Relaxed structures from a DFT study of these cases:
- the reaction O-H* + Ru(tmm)(CO)3 → O-Ru(CO)3(tmm·H)* (Ru(tmm)(CO)3 = tricarbonyl(trimethylenemethane)ruthenium) at a full inhibitor layer of acetic acid (bound by AcOH + OH* → C2H3O2* + H2O; 3.4 per nm²), less one molecule per cell, on amorphous SiO2 with 4.1 OH per nm²
- the reaction Ru(tmm)(CO)3 → Ru(tmm)(CO)2* + CO (Ru(tmm)(CO)3 = tricarbonyl(trimethylenemethane)ruthenium) at a full inhibitor layer of acetic acid (bound by AcOH + OH* → C2H3O2* + H2O; 3.4 per nm²) on amorphous SiO2 with 4.1 OH per nm²
- tricarbonyl(trimethylenemethane)ruthenium adsorbed on a full inhibitor layer of acetic acid (bound by AcOH + OH* → C2H3O2* + H2O; 3.4 per nm²), less one molecule per cell, on amorphous SiO2 with 4.1 OH per nm²
- the reaction Ru(tmm)(CO)3 → Ru(tmm)(CO)2* + CO (Ru(tmm)(CO)3 = tricarbonyl(trimethylenemethane)ruthenium) at a full inhibitor layer of acetic acid (bound by AcOH + OH* → C2H3O2* + H2O; 3.4 per nm²), less one molecule per cell, on amorphous SiO2 with 4.1 OH per nm²
- the reaction [C2H3O2]* + Ru(tmm)(CO)3 → [C2H3O2]Ru(tmm)(CO)2* + CO (Ru(tmm)(CO)3 = tricarbonyl(trimethylenemethane)ruthenium) at a full inhibitor layer of acetic acid (bound by AcOH + OH* → C2H3O2* + H2O; 3.4 per nm²), less one molecule per cell, on amorphous SiO2 with 4.1 OH per nm²
- the reaction O-H* + Ru(tmm)(CO)3 → O-Ru(CO)3(tmm·H)* (Ru(tmm)(CO)3 = tricarbonyl(trimethylenemethane)ruthenium) at a full inhibitor layer of acetic acid (bound by AcOH + OH* → C2H3O2* + H2O; 3.4 per nm²) on amorphous SiO2 with 4.1 OH per nm²
- tricarbonyl(trimethylenemethane)ruthenium adsorbed on a full inhibitor layer of acetic acid (bound by AcOH + OH* → C2H3O2* + H2O; 3.4 per nm²) on amorphous SiO2 with 4.1 OH per nm²
- the reaction [C2H3O2]* + Ru(tmm)(CO)3 → [C2H3O2]Ru(tmm)(CO)2* + CO (Ru(tmm)(CO)3 = tricarbonyl(trimethylenemethane)ruthenium) at a full inhibitor layer of acetic acid (bound by AcOH + OH* → C2H3O2* + H2O; 3.4 per nm²) on amorphous SiO2 with 4.1 OH per nm²

They can include metastable forms and reference structures, such as a clean host or a free molecule. Learned potentials proposed many of the starting structures, and made any amorphous part.

A slab (C14H26O66RuSi29), relaxed in r2SCAN+rVV10 with the first 34 atoms held:
136
Lattice="12.0481 0 0 -0.1842 12.0409 0 0 0 30" pbc="T T F"
H 6.495 8.504 6
H 1.397 2.37 6.221
H 5.891 4.253 6.189
H 11.44 11.547 6.236
O 0.269 11.591 6.618
O 0.771 2.226 6.933
O 8.161 3.645 7.092
H 10.633 4.226 7.212
Si 6.606 3.958 7.436
Si 6.571 8.685 7.449
Si 0.771 0.764 7.654
O 7.192 10.182 7.744
H 2.94 4.14 7.884
Si 9.444 3.98 8.027
O 5.941 2.668 8.148
O 7.549 7.546 8.092
O 5.076 8.57 8.086
O 2.237 0.405 8.21
O 6.488 5.182 8.481
O 9.145 0.083 8.704
O 11.695 0.874 8.784
O 9.067 5.368 8.81
O 3.884 10.753 8.875
O 9.703 2.679 8.951
Si 7.654 6.183 8.968
Si 7.948 10.878 9.001
Si 3.326 0.06 9.346
Si 10.2 1.178 9.301
Si 4.285 9.267 9.312
O 8.806 9.659 9.647
O 2.968 8.441 9.835
O 6.863 11.426 10.101
O 5.329 9.28 10.562
O 2.308 11.819 10.685
Si 3.002 4.296 9.327
O 3.009 5.891 9.463
O 4.472 1.163 9.661
Si 5.354 2.52 9.659
O 4.37 3.746 9.989
O 1.79 3.58 10.134
O 7.31 6.463 10.517
Si 2.845 7.021 10.576
O 6.535 2.652 10.774
O 10.34 1.104 10.906
Si 9.193 9.49 11.22
O 1.407 6.773 11.285
O 10.674 10.026 11.5
O 11.741 3.275 11.578
O 4.131 7.034 11.583
Si 1.313 3.31 11.663
O 9.01 7.976 11.739
Si 7.1 11.499 11.71
O 9.043 3.183 11.768
Si 10.455 2.366 11.931
Si 4.971 8.4 11.922
Si 7.598 2.468 11.978
Si 7.673 7.088 11.952
Si 2.006 0.288 12.134
O 7.915 0.889 12.057
O 8.17 10.375 12.093
O 1.973 1.92 12.211
O 0.32 11.819 12.351
O 6.407 7.948 12.521
O 1.756 4.569 12.613
O 5.852 11.314 12.73
Si 1.218 6.103 12.763
Si 11.41 10.62 12.81
O 3.998 9.252 12.884
O 7.991 5.927 13.019
O 2.743 11.605 13.255
O 10.717 1.828 13.423
O 11.753 6.063 13.374
O 0.204 9.361 13.373
O 7.05 2.853 13.463
O 1.952 7.234 13.684
H 5.312 5.374 13.925
O 10.372 11.272 13.885
Si 3.352 10.274 13.966
Si 1.14 8.481 14.36
Si 5.874 11.389 14.372
Si 10.242 0.717 14.495
Si 8.541 5.706 14.516
O 9.162 4.217 14.616
O 8.674 1.032 14.774
Si 7.339 1.936 14.784
H 4.096 6.33 14.828
O 7.188 10.471 14.815
O 6.129 0.872 14.857
C 5.019 5.761 14.903
Si 11.305 6.48 14.89
O 9.72 6.771 14.889
O 2.264 9.504 14.893
O 4.527 10.752 14.948
H 9.679 3.994 15.403
O 0.099 7.775 15.402
H 4.865 4.893 15.549
O 1.64 5.035 15.536
C 6.116 6.601 15.463
O 7.317 5.921 15.569
H 9.466 9.716 15.569
O 11.028 0.834 15.9
O 6.026 7.729 15.854
O 11.5 5.223 15.963
C 7.529 10.391 16.105
O 7.178 2.831 16.159
C 0.68 4.662 16.164
H 8.454 8.549 16.415
C 8.749 9.6 16.379
H 10.565 1.375 16.556
H 0.49 2.627 16.634
O 6.831 10.967 16.928
O 9.24 2.845 17.059
C 8.056 3.103 17.143
C 0.67 3.565 17.169
H 9.17 9.883 17.34
H 1.647 3.496 17.641
H 11.925 3.691 17.901
H 7.302 4.853 18.009
C 7.427 3.805 18.294
H 6.442 3.399 18.51
H 5.058 9.011 18.548
H 7.417 8.328 18.667
Ru 6.886 11.101 19.118
C 5.977 0.581 19.215
H 8.077 3.746 19.163
C 8.532 11.998 19.283
O 9.724 0.496 19.448
O 5.258 1.469 19.383
C 5.218 9.628 19.427
C 7.548 8.984 19.522
H 4.334 10.048 19.89
H 8.48 8.889 20.064
C 6.384 9.424 20.217
C 6.639 10.48 21.17
H 7.557 10.44 21.745
H 5.794 10.926 21.68
